Relaxed structures from a DFT study of an O vacancy near the interface of amorphous SiO2 on amorphous InGaZnO4

They can include metastable forms and reference structures, such as a clean host or a free molecule. Learned potentials proposed many of the starting structures, and made any amorphous part.

A reaction's end (Ga20H2In20O149Si35Zn20, charge +2), relaxed in r2SCAN:
246
Lattice="11 0 0 0 11 0 0 0 26.3236" pbc="T T T"
O 6.891 4.548 0.003
Si 9.337 10.09 0.125
O 4.748 10.281 0.103
O 7.643 9.966 0.204
O 6.734 1.895 0.416
O 9.787 0.548 0.521
O 1.56 7.473 0.512
Zn 8.857 2.15 0.552
O 4.657 3.748 0.58
Zn 0.449 5.792 0.564
Ga 6.294 0.156 0.728
O 2.163 2.505 0.726
O 2.097 10.409 0.811
In 5.402 5.803 0.906
O 9.54 6.022 0.989
O 6.611 7.497 1.165
O 10.016 9.027 1.184
Zn 3.028 3.866 1.949
In 8.606 7.582 1.853
Ga 0.935 8.726 1.873
In 1.9 0.998 2.177
O 9.086 3.216 2.159
O 1.08 4.727 2.19
O 6.064 10.807 2.506
Zn 4.61 9.386 2.639
O 4.309 5.418 2.683
Ga 10.716 3.603 2.85
O 2.723 8.457 2.832
O 0.015 7.463 3.086
O 0.746 10.254 3.131
O 6.035 2.855 3.192
O 3.513 10.937 3.333
O 0.509 2.036 3.384
Zn 7.877 2.43 3.377
O 3.181 2.552 3.456
Zn 3.678 7.003 3.746
O 8.175 8.524 3.679
Ga 5.55 4.519 3.782
Zn 7.417 10.273 3.841
O 7.013 5.637 3.93
Zn 0.852 5.886 3.851
In 5.038 1.218 3.995
Ga 2.255 9.833 4.147
O 8.561 0.823 4.225
O 5.146 8.254 4.234
O 10.375 4.493 4.513
In 10.643 0.582 4.61
Zn 6.842 7.42 4.839
In 9.982 8.114 4.761
O 2.414 6.145 4.975
Ga 2.551 2.178 5.156
In 8.405 4.904 5.325
O 6.209 10.929 5.298
O 1.745 0.537 5.423
O 4.767 4.596 5.458
O 7.267 3.149 5.654
O 2.689 9.003 5.707
O 10.594 9.796 5.702
O 4.26 1.875 5.935
O 8.639 6.924 5.887
Zn 5.042 9.362 5.926
O 0.212 7.023 6.165
O 1.827 3.515 6.29
Zn 10.81 3.524 6.291
Ga 3.13 4.931 6.266
In 7.853 1.189 6.351
O 10.054 1.714 6.38
Ga 1.94 7.515 6.519
Ga 5.633 3.487 6.723
O 6.184 7.954 6.872
O 9.406 4.662 7.263
In 2.054 10.448 7.265
O 3.2 6.406 7.43
O 8.157 10.322 7.441
Ga 9.983 6.485 7.451
Zn 10.018 10.126 7.465
O 4.304 10.122 7.606
Ga 4.515 0.95 7.688
O 6.129 1.832 7.672
O 6.473 4.915 7.76
O 3.942 3.876 7.868
Zn 5.232 6.577 7.911
Ga 7.443 8.714 7.972
O 2.752 1.225 8.244
O 1.659 8.57 8.181
Zn 10.326 1.652 8.449
Ga 2.342 2.994 8.411
O 8.454 2.213 8.538
O 0.354 10.964 8.46
Ga 7.935 4.041 8.62
O 8.785 7.495 8.56
O 0.403 6.103 8.74
O 0.523 3.2 8.796
In 2.325 6.966 9.428
Ga 6.782 1.547 9.497
O 4.517 7.568 9.523
O 5.04 0.71 9.736
Zn 4.782 4.058 9.75
Ga 10.804 4.658 9.694
O 6.933 9.066 9.737
In 4.805 9.598 9.809
O 8.954 4.983 9.92
O 6.598 3.389 10.012
Zn 0.913 9.696 10.027
O 3.092 3.049 10.214
Ga 8.344 6.732 10.223
O 3.583 5.548 10.578
O 2.847 10.128 10.725
O 10.331 10.552 10.819
In 3.104 1.141 10.946
O 7.619 0.819 10.963
O 6.622 6.229 10.962
O 1.417 8.036 11.07
In 8.395 9.858 11.065
O 0.583 5.037 11.332
Ga 4.815 6.763 11.363
O 9.716 2.66 11.475
Zn 2.401 4.271 11.538
O 9.176 7.637 11.535
H 6.868 5.506 11.582
Ga 10.564 1.045 11.902
In 7.692 2.745 11.947
O 1.268 1.738 11.976
O 4.768 8.544 12.029
O 5.636 2.528 12.425
In 0.201 6.974 12.387
Zn 10.64 3.922 12.651
In 2.718 9.024 12.749
H 7.331 4.491 12.766
O 3.552 1.012 13.022
O 7.605 9.514 12.956
O 4.567 5.728 13.087
O 9.881 0.091 13.405
O 2.203 6.923 13.395
Si 5.029 1.474 13.54
O 2.438 4.214 13.468
Zn 8.533 7.888 13.526
O 10.11 5.59 13.596
Ga 5.769 9.183 13.552
O 5.912 0.124 13.669
O 10.423 8.425 13.734
O 1.343 10.244 13.717
Si 3.108 5.666 13.907
Zn 7.872 0.216 13.991
In 1.914 2.042 14.02
In 5.775 4.137 14.049
O 8.189 2.143 14.073
O 10.843 2.716 14.137
Si 10.82 9.943 14.145
O 6.611 7.64 14.283
O 4.081 9.204 14.514
O 4.899 2.431 14.819
Si 9.467 2.606 15.005
Si 9.746 5.528 15.191
O 8.638 6.712 15.426
O 9.096 4.094 15.528
O 3.459 5.661 15.482
O 6.418 5.25 15.56
Si 6.976 6.726 15.59
O 10.383 10.102 15.71
O 2.033 2.075 15.997
O 0.055 5.747 16.09
Si 4.035 9.709 16.083
O 9.729 1.613 16.243
O 5.395 10.563 16.27
O 2.738 10.584 16.433
O 7.894 10.836 16.379
Si 9.506 0.066 16.661
Si 3.584 5.135 17.027
O 6.568 7.466 16.955
Si 2.437 1.036 17.138
O 4.402 3.764 17.053
O 4.143 8.489 17.119
Si 6.509 0.201 17.229
O 6.287 1.796 17.363
O 2.077 4.963 17.601
Si 0.57 5.55 17.612
Si 4.948 2.542 17.939
Si 5.221 7.538 17.864
O 3.762 1.443 17.997
O 4.443 6.134 17.97
O 1.238 0.903 18.21
O 9.867 10.799 18.195
O 0.576 7.03 18.268
O 10.569 4.585 18.448
O 6.511 10.547 18.706
Si 10.89 0.735 19.06
O 10.063 2.111 19.265
O 5.755 8.102 19.291
O 5.359 3.102 19.407
O 2.615 8.128 19.593
Si 10.336 3.623 19.735
Si 1.165 7.411 19.714
Si 5.891 9.623 19.884
O 4.362 9.988 20.297
O 3.135 4.038 20.408
O 0.239 0.068 20.476
O 0.176 8.432 20.485
O 0.663 3.548 20.64
O 1.351 6.057 20.566
Si 4.714 3.873 20.659
O 9.123 4.167 20.688
Si 3.345 8.86 20.849
O 5.278 5.385 20.855
Si 1.786 4.596 21.071
O 6.74 9.78 21.243
Si 0.614 9.755 21.328
O 4.07 7.695 21.737
O 2.193 9.63 21.684
O 4.968 3.036 22.019
Si 5.023 6.429 22.064
Si 8.835 3.989 22.271
O 6.489 6.975 22.436
O 7.551 3.056 22.523
O 1.933 4.7 22.674
O 10.848 9.823 22.729
O 6.086 0.848 22.846
Si 6.764 10.38 22.769
O 8.913 8.051 22.878
Si 6.119 2.446 22.98
O 10.177 3.436 22.986
O 8.551 5.418 23.058
O 8.343 10.617 23.1
Si 7.86 6.897 23.239
O 4.377 5.581 23.321
Si 9.451 9.495 23.42
O 6.087 9.4 23.844
Si 2.931 5.054 23.877
O 5.791 2.886 24.516
Si 10.583 3.431 24.556
O 2.356 6.333 24.714
O 0.748 2.341 24.816
O 2.982 3.695 24.787
O 7.575 6.935 24.852
O 9.721 9.466 25.009
O 3.005 0.915 25.144
O 2.842 9.078 25.07
O 10.91 4.916 25.175
O 9.139 3.156 25.294
Si 2.258 2.366 25.422
In 8.713 5.258 25.605
In 6.179 8.458 25.622
Si 2.753 7.561 25.689
Si 3.155 10.461 25.896
Si 5.96 3.211 26.087
O 4.308 7.272 26.172

A reaction's end (Ga20H2In20O149Si35Zn20, charge +2), relaxed in r2SCAN:
246
Lattice="11 0 0 0 11 0 0 0 26.3236" pbc="T T T"
Si 9.327 10.08 0.139
O 4.761 10.271 0.086
O 7.637 9.966 0.254
O 6.745 1.888 0.369
O 9.799 0.544 0.482
Zn 8.866 2.142 0.543
O 1.585 7.469 0.514
O 4.675 3.727 0.553
Zn 0.471 5.795 0.585
Ga 6.282 0.165 0.733
O 2.174 2.5 0.742
O 2.103 10.407 0.814
In 5.427 5.778 0.894
O 9.562 6.016 1.002
O 6.648 7.457 1.15
O 10.035 9.028 1.184
In 8.632 7.577 1.871
Ga 0.944 8.733 1.878
Zn 3.03 3.878 1.96
O 9.108 3.228 2.136
In 1.875 0.994 2.187
O 1.098 4.737 2.2
O 6.032 10.842 2.509
O 4.319 5.416 2.667
Zn 4.597 9.419 2.675
Ga 10.734 3.611 2.849
O 2.728 8.474 2.839
O 0.013 7.475 3.083
O 0.73 10.261 3.143
O 6.048 2.871 3.213
O 3.484 10.964 3.348
O 0.506 2.042 3.403
Zn 7.89 2.459 3.356
O 3.177 2.581 3.465
O 8.188 8.593 3.64
Zn 3.699 7.014 3.727
Ga 5.567 4.543 3.784
Zn 7.409 10.322 3.833
O 7.024 5.667 3.862
Zn 0.848 5.911 3.884
In 5.012 1.251 4.005
O 8.556 0.866 4.222
O 5.153 8.273 4.248
Ga 2.235 9.849 4.158
O 10.398 4.513 4.502
In 10.625 0.622 4.683
Zn 6.865 7.464 4.809
In 9.988 8.176 4.753
O 2.451 6.154 4.958
Ga 2.519 2.209 5.152
In 8.448 4.976 5.262
O 6.193 10.968 5.288
O 1.712 0.575 5.449
O 4.806 4.633 5.474
O 7.309 3.243 5.691
O 2.679 9.036 5.712
O 10.57 9.835 5.748
O 8.604 6.975 5.799
O 4.215 1.893 5.931
Zn 5.051 9.393 5.944
O 0.235 6.996 6.098
In 7.835 1.235 6.339
O 1.826 3.565 6.298
Zn 10.808 3.618 6.335
Ga 3.163 4.971 6.273
O 10.014 1.842 6.376
Ga 1.952 7.528 6.49
Ga 5.686 3.576 6.752
O 6.23 8.025 6.903
O 9.414 4.827 7.262
In 1.995 10.476 7.285
O 3.237 6.459 7.417
Ga 10.065 6.638 7.504
O 8.152 10.531 7.512
Zn 10.004 9.825 7.588
O 4.26 10.186 7.579
Ga 4.49 1.019 7.66
O 6.106 1.937 7.666
O 3.907 3.896 7.867
O 6.463 4.956 7.859
Ga 7.522 8.83 7.941
Zn 5.278 6.678 7.961
O 1.586 8.569 8.14
O 2.705 1.271 8.263
Ga 2.264 3.047 8.349
O 9.232 8.105 8.272
Zn 10.234 1.617 8.39
Ga 8.048 4.185 8.524
O 0.272 10.968 8.473
O 8.407 2.354 8.624
O 0.448 3.211 8.74
O 0.481 6.096 8.739
In 2.334 7.018 9.423
Ga 6.74 1.696 9.51
O 4.463 7.646 9.522
O 4.996 0.807 9.66
Zn 4.639 4.054 9.72
Ga 10.869 4.678 9.712
O 6.872 9.149 9.656
In 4.788 9.685 9.751
O 9.027 4.984 9.908
Zn 0.789 9.627 9.961
O 2.935 3.1 10.225
O 6.44 3.457 10.238
O 2.715 10.095 10.491
H 6.314 5.122 10.632
O 3.582 5.594 10.586
In 2.968 1.118 10.709
O 6.474 6.08 10.83
O 10.241 10.448 10.899
O 7.467 0.873 11.01
In 8.257 9.895 10.974
O 1.378 8.033 11.099
Ga 4.805 6.878 11.336
O 0.631 4.966 11.383
Ga 8.255 5.81 11.378
O 9.693 2.551 11.583
Zn 2.491 4.344 11.646
O 9.121 7.306 11.808
Ga 10.541 0.95 11.947
O 4.81 8.723 11.941
O 1.307 1.541 12.106
In 7.633 2.694 12.108
In 0.211 6.952 12.449
O 3.846 0.431 12.492
H 7.983 4.632 12.468
In 2.757 9.219 12.616
Zn 10.758 3.767 12.678
O 5.648 2.571 12.923
O 7.606 9.533 12.91
O 4.572 6.263 13.103
O 9.931 0.056 13.526
Si 4.889 1.193 13.451
O 2.845 4.443 13.55
O 2.105 7.154 13.534
Ga 5.756 9.184 13.544
Zn 8.549 7.966 13.627
O 10.307 5.436 13.656
O 10.466 8.419 13.822
O 5.965 0.095 13.925
Si 3.196 6.041 13.917
O 1.389 10.291 13.895
Zn 7.927 0.175 14.026
O 8.258 2.092 14.125
In 1.806 1.489 14.197
O 10.93 2.624 14.219
Si 10.844 9.909 14.274
O 6.604 7.717 14.35
In 4.833 3.851 14.493
O 4.053 9.228 14.508
O 3.939 1.902 14.592
O 6.405 5.017 14.942
Si 9.535 2.536 15.061
Si 9.769 5.439 15.182
O 8.551 6.53 15.259
Si 6.88 6.476 15.371
O 3.565 5.838 15.526
O 9.175 4.012 15.609
O 10.404 10.046 15.835
Si 4.039 9.577 16.112
O 1.668 1.764 16.183
O 10.981 5.822 16.155
O 9.724 1.555 16.323
O 5.392 10.4 16.406
O 7.895 10.797 16.433
O 2.767 10.421 16.611
Si 9.502 0.022 16.755
O 4.373 3.757 16.788
O 6.494 6.919 16.875
Si 3.531 5.179 17.029
O 4.186 8.251 17.007
Si 6.499 0.173 17.241
O 6.171 1.775 17.197
Si 2.342 0.852 17.294
O 2.033 4.906 17.524
Si 0.529 5.536 17.636
Si 4.879 2.547 17.834
Si 5.259 7.359 17.821
O 3.673 1.507 17.985
O 4.38 6.014 18.113
O 0.593 6.995 18.318
O 9.835 10.742 18.293
O 1.308 0.623 18.51
O 10.572 4.541 18.472
O 6.552 10.661 18.77
O 5.886 8.11 19.118
Si 10.857 0.632 19.205
O 5.312 3.23 19.225
O 10.105 2.061 19.284
O 2.634 8.085 19.594
Si 10.36 3.573 19.757
Si 1.188 7.375 19.758
Si 5.944 9.592 19.835
O 4.402 9.922 20.211
O 3.152 4.011 20.425
O 0.214 8.395 20.538
O 0.694 3.502 20.648
Si 4.742 3.883 20.595
O 1.377 6.018 20.597
O 0.062 0.013 20.671
O 9.147 4.122 20.7
O 5.298 5.388 20.826
Si 3.373 8.843 20.827
Si 1.802 4.554 21.101
O 6.755 9.685 21.219
Si 0.63 9.702 21.416
O 2.239 9.656 21.645
O 4.107 7.688 21.719
O 5.083 2.972 21.881
Si 5.038 6.407 22.06
Si 8.873 3.956 22.289
O 6.502 6.936 22.443
O 7.615 2.993 22.541
O 1.934 4.654 22.699
Si 6.835 10.329 22.73
O 6.145 0.795 22.793
Si 6.166 2.393 22.935
O 8.937 7.998 22.857
O 10.956 9.666 22.864
O 10.229 3.433 22.993
O 8.429 10.568 22.994
O 8.558 5.381 23.055
Si 7.876 6.86 23.244
O 4.377 5.537 23.286
Si 9.48 9.426 23.43
O 6.191 9.372 23.843
Si 2.938 5.038 23.889
O 5.772 2.843 24.455
Si 10.614 3.429 24.57
O 2.382 6.336 24.7
O 0.77 2.331 24.829
O 2.998 3.688 24.803
O 7.602 6.916 24.852
O 9.637 9.412 25.027
O 2.855 9.073 25.07
O 3.022 0.91 25.152
O 10.941 4.912 25.189
O 9.164 3.155 25.29
Si 2.275 2.358 25.44
In 8.738 5.25 25.625
In 6.216 8.449 25.639
Si 2.776 7.557 25.692
Si 3.164 10.454 25.902
Si 5.96 3.193 26.029
O 6.888 4.533 26.247
O 4.333 7.26 26.162

A reaction's end (Ga20H2In20O149Si35Zn20, charge +2), relaxed in r2SCAN:
246
Lattice="11 0 0 0 11 0 0 0 26.3236" pbc="T T T"
Si 9.33 10.087 0.115
O 4.742 10.277 0.129
O 7.637 9.974 0.206
O 6.739 1.896 0.404
O 9.79 0.552 0.466
O 1.573 7.475 0.516
Zn 8.856 2.147 0.572
O 4.662 3.745 0.577
Zn 0.472 5.796 0.57
Ga 6.29 0.164 0.736
O 2.168 2.509 0.741
O 2.074 10.413 0.818
In 5.431 5.796 0.916
O 9.567 6.022 1.007
O 6.663 7.471 1.165
O 10.025 9.042 1.176
In 8.654 7.581 1.902
Ga 0.932 8.754 1.869
Zn 3.032 3.888 1.96
In 1.881 1.013 2.191
O 9.091 3.229 2.161
O 1.097 4.751 2.193
O 6.063 10.84 2.512
Zn 4.612 9.426 2.639
O 4.326 5.428 2.679
Ga 10.724 3.632 2.847
O 2.716 8.483 2.821
O 10.985 7.507 3.088
O 6.047 2.88 3.208
O 0.73 10.277 3.155
O 3.502 10.97 3.321
O 0.504 2.062 3.387
Zn 7.89 2.466 3.409
O 3.188 2.586 3.464
Zn 3.693 7.025 3.713
O 8.189 8.584 3.68
Ga 5.573 4.548 3.792
O 7.034 5.67 3.901
Zn 0.842 5.939 3.86
Zn 7.407 10.319 3.862
In 5.024 1.254 4.003
Ga 2.257 9.852 4.132
O 5.146 8.281 4.215
O 8.566 0.857 4.254
O 10.385 4.558 4.485
In 10.651 0.629 4.67
Zn 6.849 7.456 4.821
In 9.993 8.203 4.789
O 2.438 6.184 4.942
Ga 2.543 2.252 5.161
In 8.433 4.967 5.32
O 6.173 10.961 5.292
O 1.754 0.607 5.43
O 4.798 4.643 5.47
O 7.293 3.216 5.674
O 2.676 9.059 5.702
O 10.589 9.863 5.792
O 4.245 1.941 5.95
O 8.625 6.977 5.859
Zn 5.028 9.389 5.913
O 0.236 7.027 6.122
O 10.102 1.879 6.332
O 1.859 3.6 6.293
Zn 10.86 3.669 6.281
Ga 3.162 5 6.263
In 7.895 1.252 6.365
Ga 1.95 7.554 6.479
Ga 5.642 3.536 6.744
O 6.199 7.987 6.853
In 1.986 10.522 7.25
O 9.442 4.785 7.274
O 3.206 6.478 7.401
Ga 10.014 6.636 7.484
O 8.131 10.506 7.508
Zn 10.002 9.855 7.64
O 4.241 10.183 7.562
Ga 4.501 1.003 7.66
O 6.117 1.881 7.669
O 6.479 4.923 7.812
O 3.973 3.969 7.917
Ga 7.511 8.789 7.866
Zn 5.304 6.643 7.996
O 1.619 8.626 8.17
O 2.75 1.292 8.308
Zn 10.362 1.689 8.33
O 9.219 8.118 8.294
O 0.308 0.001 8.485
O 8.476 2.236 8.482
Ga 2.401 3.094 8.469
Ga 7.981 4.055 8.561
O 0.569 3.241 8.819
O 0.424 6.156 8.762
Ga 6.825 1.517 9.445
In 2.322 6.998 9.385
O 4.418 7.618 9.5
O 6.821 9.043 9.581
O 5.047 0.708 9.716
Ga 10.808 4.703 9.662
In 4.752 9.62 9.689
Zn 4.936 4.245 9.807
O 8.97 4.954 9.861
Zn 0.89 9.613 9.926
O 6.661 3.3 10.072
O 3.161 3.108 10.281
O 3.459 5.638 10.606
O 6.238 5.91 10.732
O 2.793 10.11 10.686
In 3.069 1.135 10.779
O 10.248 10.238 10.836
O 7.602 0.74 10.946
In 8.258 9.712 10.853
O 1.39 8.01 11.097
Ga 7.967 5.784 11.181
O 9.696 2.464 11.418
O 0.524 4.956 11.376
Ga 4.772 6.761 11.374
Zn 2.481 4.327 11.597
Ga 10.458 0.816 11.751
O 9.002 7.158 11.782
O 1.17 1.573 11.948
In 7.679 2.68 11.943
O 4.739 8.529 12.052
In 0.136 6.902 12.317
H 8.019 4.627 12.409
Zn 0.038 3.438 12.455
O 5.71 2.676 12.729
In 2.686 9.009 12.673
O 3.59 0.949 12.846
O 7.545 9.472 12.796
H 9.276 5.205 13.242
O 4.438 5.839 13.183
O 9.889 0.016 13.403
Si 4.987 1.425 13.548
O 2.387 4.291 13.509
O 2.03 7.012 13.523
Ga 5.744 9.18 13.537
Zn 8.509 7.965 13.55
O 5.932 0.12 13.674
O 10.092 5.439 13.734
O 10.422 8.369 13.7
Zn 7.895 0.202 13.753
O 1.338 10.246 13.8
Si 2.969 5.764 13.943
In 1.817 1.477 14.02
O 8.247 2.103 14.033
O 10.907 2.634 14.161
Si 10.792 9.87 14.166
In 5.152 4.071 14.4
O 6.711 7.802 14.47
O 4.055 9.242 14.496
O 4.554 2.183 14.899
Si 9.517 2.509 14.991
O 6.667 5.16 15.017
Si 9.728 5.405 15.382
O 3.439 5.64 15.529
Si 7.009 6.612 15.55
O 8.674 6.616 15.593
O 9.14 3.95 15.655
O 10.345 9.975 15.722
O 1.911 1.89 15.961
O 0.109 5.654 16.127
Si 4.056 9.655 16.088
O 9.758 1.489 16.211
O 5.397 10.521 16.308
O 2.763 10.491 16.542
O 7.896 10.75 16.466
Si 9.502 10.971 16.682
O 4.54 3.83 16.944
O 6.468 6.988 17.005
O 4.207 8.363 17.024
Si 3.53 5.097 17.081
Si 6.516 0.172 17.25
Si 2.423 0.974 17.162
O 6.297 1.781 17.32
O 2.055 4.749 17.624
Si 0.59 5.447 17.664
O 3.744 1.529 17.936
Si 4.979 2.556 17.886
Si 5.179 7.411 17.889
O 4.253 6.102 18.111
O 9.923 10.726 18.205
O 1.287 0.863 18.299
O 0.668 6.944 18.263
O 10.538 4.542 18.487
O 6.487 10.578 18.75
Si 10.905 0.68 19.091
O 5.776 8.089 19.234
O 10.068 2.054 19.272
O 5.353 3.145 19.343
O 2.64 8.099 19.599
Si 1.204 7.362 19.723
Si 10.325 3.56 19.769
Si 5.888 9.595 19.886
O 4.36 9.954 20.294
O 3.134 3.972 20.43
O 0.217 0.017 20.515
O 0.198 8.38 20.472
Si 4.721 3.85 20.648
O 1.383 6.008 20.571
O 0.663 3.505 20.657
O 9.11 4.099 20.71
O 5.264 5.367 20.847
Si 3.353 8.83 20.866
Si 1.792 4.544 21.098
O 6.731 9.717 21.247
Si 0.614 9.697 21.343
O 4.084 7.67 21.745
O 2.196 9.591 21.694
O 5.016 2.985 21.975
Si 5.026 6.395 22.075
Si 8.841 3.944 22.302
O 6.494 6.931 22.436
O 7.573 2.994 22.56
O 1.931 4.673 22.694
O 10.861 9.743 22.748
O 6.088 0.801 22.844
Si 6.773 10.335 22.769
O 8.912 8.008 22.859
Si 6.129 2.398 22.986
O 10.195 3.413 23.003
O 8.549 5.381 23.055
O 8.357 10.579 23.064
Si 7.864 6.857 23.244
O 4.379 5.539 23.317
Si 9.446 9.446 23.417
Si 2.932 5.038 23.896
O 6.111 9.357 23.852
O 5.766 2.853 24.506
Si 10.595 3.424 24.578
O 2.378 6.332 24.716
O 0.756 2.331 24.832
O 2.987 3.683 24.801
O 7.59 6.912 24.852
O 9.686 9.424 25.006
O 2.852 9.074 25.083
O 3.011 0.908 25.16
O 10.928 4.913 25.181
O 9.151 3.159 25.313
Si 2.263 2.357 25.442
In 8.729 5.255 25.64
In 6.211 8.444 25.649
Si 2.772 7.558 25.703
Si 3.151 10.455 25.918
Si 5.954 3.203 26.075
O 4.328 7.267 26.183
O 6.888 4.54 26.291

A reaction's end (Ga20H2In20O149Si35Zn20, charge +2), relaxed in r2SCAN:
246
Lattice="11 0 0 0 11 0 0 0 26.3236" pbc="T T T"
Si 9.338 10.092 0.103
O 4.763 10.295 0.105
O 7.645 9.973 0.214
O 9.803 0.557 0.439
O 6.751 1.903 0.431
Zn 8.892 2.157 0.531
O 1.581 7.49 0.515
O 4.668 3.749 0.593
Zn 0.478 5.806 0.557
O 2.18 2.516 0.747
Ga 6.301 0.165 0.75
O 2.108 10.415 0.849
In 5.417 5.802 0.921
O 9.571 6.061 0.958
O 6.619 7.498 1.164
O 10.04 9.059 1.173
In 8.626 7.6 1.831
Ga 0.951 8.752 1.863
Zn 3.047 3.887 1.983
O 9.137 3.303 2.075
In 1.94 1.019 2.212
O 1.135 4.773 2.178
O 6.082 10.818 2.529
O 4.355 5.423 2.714
Zn 4.674 9.389 2.703
Ga 10.763 3.646 2.815
O 2.796 8.461 2.829
O 0.041 7.508 3.074
O 6.043 2.868 3.22
O 0.749 10.231 3.199
O 0.492 2.041 3.319
Zn 7.901 2.539 3.269
O 3.545 10.955 3.37
O 3.183 2.56 3.485
O 8.184 8.582 3.604
Ga 5.607 4.54 3.824
Zn 3.727 7.005 3.771
Zn 7.524 10.358 3.818
O 7.079 5.639 3.908
Zn 0.88 5.948 3.87
In 5.082 1.226 4.051
Ga 2.3 9.815 4.126
O 8.567 0.972 4.153
O 5.193 8.256 4.313
O 10.445 4.55 4.462
In 10.637 0.665 4.637
In 10 8.258 4.713
Zn 6.928 7.442 4.791
O 2.467 6.149 4.991
Ga 2.57 2.187 5.191
In 8.5 4.945 5.345
O 6.328 10.949 5.324
O 1.683 0.582 5.459
O 4.84 4.601 5.507
O 7.317 3.248 5.703
O 2.664 9.065 5.718
O 9.964 10.018 5.727
O 8.672 6.975 5.79
O 4.238 1.803 5.962
Zn 5.176 9.39 5.974
O 0.287 7.216 6.066
In 7.927 1.252 6.309
O 10.069 1.898 6.317
O 1.901 3.55 6.322
Zn 10.907 3.68 6.287
Ga 3.205 4.962 6.3
Ga 2.018 7.552 6.528
Ga 5.736 3.576 6.811
O 6.307 8.041 6.991
O 9.599 4.842 7.241
In 2.104 10.521 7.279
O 3.278 6.465 7.426
Ga 10.084 6.679 7.38
O 6.187 1.9 7.649
Zn 9.976 9.957 7.645
O 4.298 10.148 7.563
Ga 4.601 0.967 7.718
O 4.009 3.934 7.919
O 6.5 4.946 7.93
Zn 5.322 6.646 7.986
Ga 7.582 8.817 8.049
O 7.93 10.685 7.979
O 9.331 8.181 8.202
O 1.729 8.637 8.218
Zn 10.427 1.732 8.31
O 0.357 0.023 8.384
O 2.835 1.268 8.374
Ga 2.425 3.076 8.465
O 8.575 2.312 8.566
O 0.506 6.202 8.668
O 0.595 3.279 8.822
Ga 7.865 4.022 8.86
Ga 7.08 1.228 9.298
In 2.369 6.984 9.442
O 4.514 7.578 9.541
Ga 10.763 4.798 9.557
O 5.234 0.55 9.659
O 8.906 5.241 9.813
In 4.743 9.557 9.783
Zn 4.923 4.119 9.877
O 7.215 8.475 9.879
Zn 0.921 9.63 9.928
O 6.647 3.148 10.097
O 3.197 3.084 10.28
Ga 7.895 6.709 10.517
O 3.494 5.594 10.641
O 2.832 10.103 10.685
In 2.997 1.126 10.791
O 10.374 10.435 10.793
O 7.688 0.582 10.941
O 6.361 5.865 10.97
O 1.407 8.028 11.105
In 8.502 9.651 11.164
O 0.503 5.014 11.263
O 9.587 2.609 11.489
Zn 2.343 4.272 11.542
Ga 4.807 6.668 11.477
O 9.079 7.49 11.671
Ga 10.481 0.997 11.79
O 1.193 1.684 11.883
In 7.572 2.458 11.944
O 4.737 8.492 12.055
In 0.145 6.92 12.34
H 7.375 4.865 12.471
Zn 10.641 3.844 12.586
O 5.665 2.661 12.746
In 2.667 9.019 12.717
O 3.545 0.967 12.831
H 7.826 4.622 13.031
O 7.595 9.434 13.055
O 4.439 5.705 13.206
O 9.842 0.043 13.337
Si 4.938 1.396 13.546
O 2.316 4.221 13.483
O 2.081 6.966 13.485
O 5.89 0.098 13.61
O 10.164 5.513 13.603
Ga 5.733 9.128 13.562
Zn 8.553 7.846 13.657
O 10.467 8.426 13.708
O 1.336 10.337 13.746
Si 2.946 5.678 13.928
Zn 7.848 0.146 14.042
In 1.81 1.734 13.958
O 8.16 2.075 14.082
O 10.817 2.623 14.079
Si 10.801 9.95 14.118
O 6.51 7.597 14.369
In 5.181 4.022 14.46
O 4.025 9.228 14.494
O 4.518 2.143 14.908
Si 9.461 2.548 14.972
Si 9.765 5.463 15.174
O 6.549 5.074 15.382
O 8.623 6.647 15.374
O 9.127 4.034 15.521
O 3.391 5.577 15.513
Si 6.949 6.591 15.56
O 10.344 10.087 15.681
O 1.875 1.915 15.944
O 0.037 5.723 16.114
Si 4.021 9.656 16.08
O 9.713 1.584 16.239
O 5.379 10.517 16.262
O 7.87 10.815 16.366
O 2.725 10.491 16.517
Si 9.486 0.045 16.655
O 4.425 3.773 16.978
O 6.556 7.177 17.004
O 4.194 8.385 17.042
Si 2.371 0.971 17.129
Si 3.496 5.098 17.08
Si 6.483 0.175 17.215
O 6.238 1.772 17.326
O 2.009 4.848 17.643
Si 0.516 5.498 17.639
Si 4.908 2.523 17.911
Si 5.21 7.44 17.87
O 3.688 1.477 17.952
O 4.332 6.091 18.036
O 1.213 0.852 18.247
O 9.837 10.764 18.188
O 0.575 6.981 18.279
O 10.495 4.556 18.464
O 6.498 10.536 18.695
Si 10.85 0.694 19.074
O 10.03 2.074 19.275
O 5.755 8.077 19.259
O 5.308 3.105 19.365
O 2.603 8.108 19.577
Si 1.163 7.376 19.722
Si 10.294 3.585 19.751
Si 5.879 9.597 19.866
O 4.348 9.966 20.256
O 3.11 3.978 20.441
O 0.177 0.024 20.492
O 0.171 8.392 20.49
O 0.636 3.528 20.634
O 1.367 6.027 20.573
Si 4.696 3.849 20.658
O 9.087 4.128 20.704
O 5.243 5.369 20.831
Si 3.334 8.846 20.83
Si 1.764 4.559 21.092
O 6.718 9.753 21.226
Si 0.597 9.718 21.334
O 4.068 7.689 21.715
O 2.185 9.622 21.66
O 5 3.009 22.001
Si 5.005 6.41 22.049
Si 8.831 3.962 22.295
O 6.477 6.936 22.418
O 7.566 3.009 22.559
O 1.902 4.676 22.693
O 10.854 9.767 22.745
O 6.08 0.818 22.848
Si 6.763 10.353 22.756
O 8.895 8.019 22.85
Si 6.124 2.414 22.995
O 10.197 3.435 22.981
O 8.536 5.394 23.065
O 8.348 10.589 23.058
Si 7.841 6.872 23.236
O 4.351 5.561 23.295
Si 9.437 9.455 23.407
O 6.103 9.363 23.83
Si 2.912 5.054 23.884
O 5.777 2.858 24.525
Si 10.598 3.438 24.555
O 2.356 6.352 24.703
O 0.757 2.346 24.83
O 2.983 3.705 24.804
O 7.563 6.926 24.846
O 9.677 9.418 24.997
O 2.853 9.093 25.088
O 3.005 0.92 25.169
O 10.928 4.92 25.172
O 9.143 3.169 25.271
Si 2.263 2.375 25.447
In 8.722 5.26 25.61
In 6.182 8.46 25.632
Si 2.768 7.57 25.691
Si 3.164 10.469 25.924
Si 5.964 3.209 26.093
O 4.321 7.261 26.16
O 6.894 4.549 26.311
